Relaxed structures from a DFT study of randomly placed interstitial O atoms in ZrSi2 (Cmcm); 11.8 per 100 lattice sites

They can include metastable forms, forms that only their symmetry keeps from distorting, and reference structures, such as a clean host or a free molecule. Many lattices were held, and may come from another functional. Learned potentials proposed many of the starting structures, and made any amorphous part.

A periodic cell (136 Si and 68 Zr atoms), relaxed in PBEsol with the lattice free:
204
Lattice="0.0001 -14.5641 0 3.6793 0 -14.6379 14.6979 -0.0001 3.6547" pbc="T T T"
Zr 3.679 -13.038 -13.723
Si 5.517 -10.926 -13.723
Si 3.679 -8.066 -13.724
Zr 5.516 -5.756 -13.724
Si 3.679 -3.644 -13.723
Si 5.516 -0.785 -13.724
Si 5.516 -13.78 -11.894
Si 9.19 -13.779 -11.896
Si 12.865 -13.78 -11.897
Si 3.68 -10.921 -11.893
Si 7.354 -10.921 -11.894
Si 11.028 -10.921 -11.896
Zr 5.516 -8.808 -11.894
Zr 9.191 -8.808 -11.895
Zr 12.866 -8.808 -11.896
Si 3.678 -6.498 -11.894
Si 7.353 -6.497 -11.895
Si 11.028 -6.497 -11.896
Si 5.516 -3.639 -11.894
Si 9.191 -3.639 -11.895
Si 12.866 -3.639 -11.896
Zr 3.678 -1.526 -11.893
Zr 7.353 -1.526 -11.895
Zr 11.028 -1.526 -11.896
Zr 3.678 -13.038 -10.064
Zr 7.352 -13.038 -10.065
Zr 11.027 -13.038 -10.066
Zr 14.702 -13.038 -10.068
Si 5.516 -10.926 -10.064
Si 9.191 -10.926 -10.066
Si 12.865 -10.926 -10.067
Si 16.54 -10.926 -10.068
Si 3.678 -8.066 -10.064
Si 7.352 -8.066 -10.066
Si 11.027 -8.066 -10.067
Si 14.702 -8.067 -10.068
Zr 5.515 -5.756 -10.065
Zr 9.19 -5.756 -10.066
Zr 12.865 -5.756 -10.067
Zr 16.539 -5.756 -10.068
Si 3.678 -3.644 -10.063
Si 7.353 -3.644 -10.065
Si 11.028 -3.644 -10.066
Si 14.703 -3.644 -10.067
Si 5.515 -0.784 -10.064
Si 9.19 -0.784 -10.066
Si 12.865 -0.785 -10.067
Si 16.539 -0.785 -10.069
Si 5.514 -13.779 -8.235
Si 9.189 -13.78 -8.236
Si 12.864 -13.78 -8.237
Si 16.538 -13.78 -8.239
Si 3.678 -10.921 -8.234
Si 7.353 -10.921 -8.235
Si 11.027 -10.921 -8.236
Si 14.702 -10.921 -8.237
Zr 5.515 -8.808 -8.235
Zr 9.189 -8.808 -8.236
Zr 12.864 -8.808 -8.237
Zr 16.539 -8.808 -8.238
Si 3.677 -6.497 -8.234
Si 7.351 -6.497 -8.236
Si 11.026 -6.498 -8.237
Si 14.701 -6.498 -8.238
Si 5.515 -3.639 -8.235
Si 9.19 -3.639 -8.236
Si 12.865 -3.639 -8.237
Si 16.54 -3.639 -8.239
Zr 3.677 -1.526 -8.234
Zr 7.352 -1.526 -8.235
Zr 11.027 -1.526 -8.237
Zr 14.701 -1.526 -8.238
Zr 3.677 -13.038 -6.405
Zr 7.351 -13.038 -6.406
Zr 11.026 -13.038 -6.407
Zr 14.701 -13.038 -6.408
Si 1.84 -10.926 -6.404
Si 5.515 -10.926 -6.405
Si 9.19 -10.926 -6.406
Si 12.864 -10.926 -6.408
Si 16.539 -10.926 -6.409
Si 3.677 -8.067 -6.405
Si 7.351 -8.066 -6.406
Si 11.026 -8.066 -6.407
Si 14.701 -8.067 -6.409
Zr 1.839 -5.756 -6.404
Zr 5.514 -5.756 -6.405
Zr 9.189 -5.756 -6.406
Zr 12.863 -5.756 -6.408
Zr 16.538 -5.756 -6.409
Si 3.677 -3.644 -6.405
Si 7.352 -3.644 -6.406
Si 11.027 -3.644 -6.407
Si 14.702 -3.644 -6.408
Si 1.839 -0.784 -6.405
Si 5.514 -0.784 -6.406
Si 9.188 -0.784 -6.407
Si 12.863 -0.785 -6.408
Si 16.538 -0.784 -6.409
Si 1.838 -13.78 -4.575
Si 5.513 -13.779 -4.576
Si 9.188 -13.78 -4.577
Si 12.863 -13.78 -4.578
Si 16.537 -13.78 -4.579
Si 3.677 -10.921 -4.575
Si 7.352 -10.921 -4.576
Si 11.026 -10.921 -4.577
Si 14.701 -10.921 -4.578
Zr 1.839 -8.808 -4.575
Zr 5.514 -8.808 -4.576
Zr 9.188 -8.808 -4.577
Zr 12.863 -8.808 -4.578
Zr 16.538 -8.808 -4.579
Si 3.676 -6.497 -4.575
Si 7.35 -6.497 -4.577
Si 11.025 -6.497 -4.578
Si 14.7 -6.498 -4.579
Si 1.84 -3.639 -4.574
Si 5.514 -3.639 -4.575
Si 9.189 -3.639 -4.577
Si 12.864 -3.639 -4.578
Si 16.539 -3.639 -4.578
Zr 3.676 -1.526 -4.575
Zr 7.351 -1.526 -4.576
Zr 11.026 -1.526 -4.577
Zr 14.7 -1.526 -4.579
Zr 3.675 -13.038 -2.746
Zr 7.35 -13.038 -2.747
Zr 11.025 -13.038 -2.748
Zr 14.7 -13.038 -2.749
Si 1.839 -10.926 -2.744
Si 5.513 -10.926 -2.746
Si 9.189 -10.926 -2.747
Si 12.863 -10.926 -2.748
Si 3.675 -8.066 -2.746
Si 7.35 -8.066 -2.747
Si 11.025 -8.066 -2.748
Si 14.7 -8.067 -2.75
Zr 1.838 -5.756 -2.745
Zr 5.513 -5.756 -2.746
Zr 9.187 -5.756 -2.747
Zr 12.862 -5.756 -2.749
Si 3.676 -3.644 -2.746
Si 7.351 -3.644 -2.747
Si 11.025 -3.644 -2.748
Si 14.7 -3.644 -2.749
Si 1.838 -0.784 -2.745
Si 5.513 -0.784 -2.747
Si 9.187 -0.784 -2.748
Si 12.862 -0.785 -2.749
Si 1.837 -13.78 -0.915
Si 5.512 -13.779 -0.917
Si 9.187 -13.78 -0.918
Si 12.862 -13.78 -0.92
Si 3.676 -10.921 -0.916
Si 7.35 -10.921 -0.917
Si 11.026 -10.921 -0.918
Si 14.7 -10.921 -0.92
Zr 1.838 -8.808 -0.915
Zr 5.512 -8.808 -0.916
Zr 9.187 -8.808 -0.918
Zr 12.862 -8.808 -0.919
Si 3.674 -6.498 -0.916
Si 7.349 -6.498 -0.917
Si 11.024 -6.498 -0.918
Si 14.699 -6.498 -0.92
Si 1.838 -3.639 -0.915
Si 5.513 -3.639 -0.916
Si 9.187 -3.639 -0.917
Si 12.862 -3.639 -0.918
Zr 3.675 -1.526 -0.916
Zr 7.35 -1.526 -0.917
Zr 11.024 -1.526 -0.918
Zr 14.699 -1.526 -0.919
Zr 3.674 -13.038 0.914
Zr 7.349 -13.038 0.913
Zr 11.024 -13.038 0.911
Zr 14.699 -13.038 0.91
Si 5.513 -10.926 0.913
Si 9.187 -10.926 0.912
Si 12.862 -10.926 0.911
Si 3.674 -8.066 0.913
Si 7.349 -8.066 0.912
Si 11.024 -8.066 0.911
Si 14.699 -8.066 0.91
Zr 5.511 -5.756 0.913
Zr 9.186 -5.756 0.912
Zr 12.861 -5.756 0.911
Si 3.675 -3.644 0.914
Si 7.35 -3.644 0.913
Si 11.024 -3.644 0.911
Si 14.699 -3.644 0.91
Si 5.512 -0.784 0.913
Si 9.186 -0.785 0.912
Si 12.861 -0.785 0.91
Si 12.861 -13.78 2.74
Si 11.024 -10.921 2.741
Si 14.699 -10.921 2.741
Zr 12.861 -8.808 2.74
Si 11.023 -6.498 2.741
Si 14.697 -6.498 2.739
Si 12.862 -3.639 2.741
Zr 11.023 -1.526 2.741
Zr 14.698 -1.526 2.74
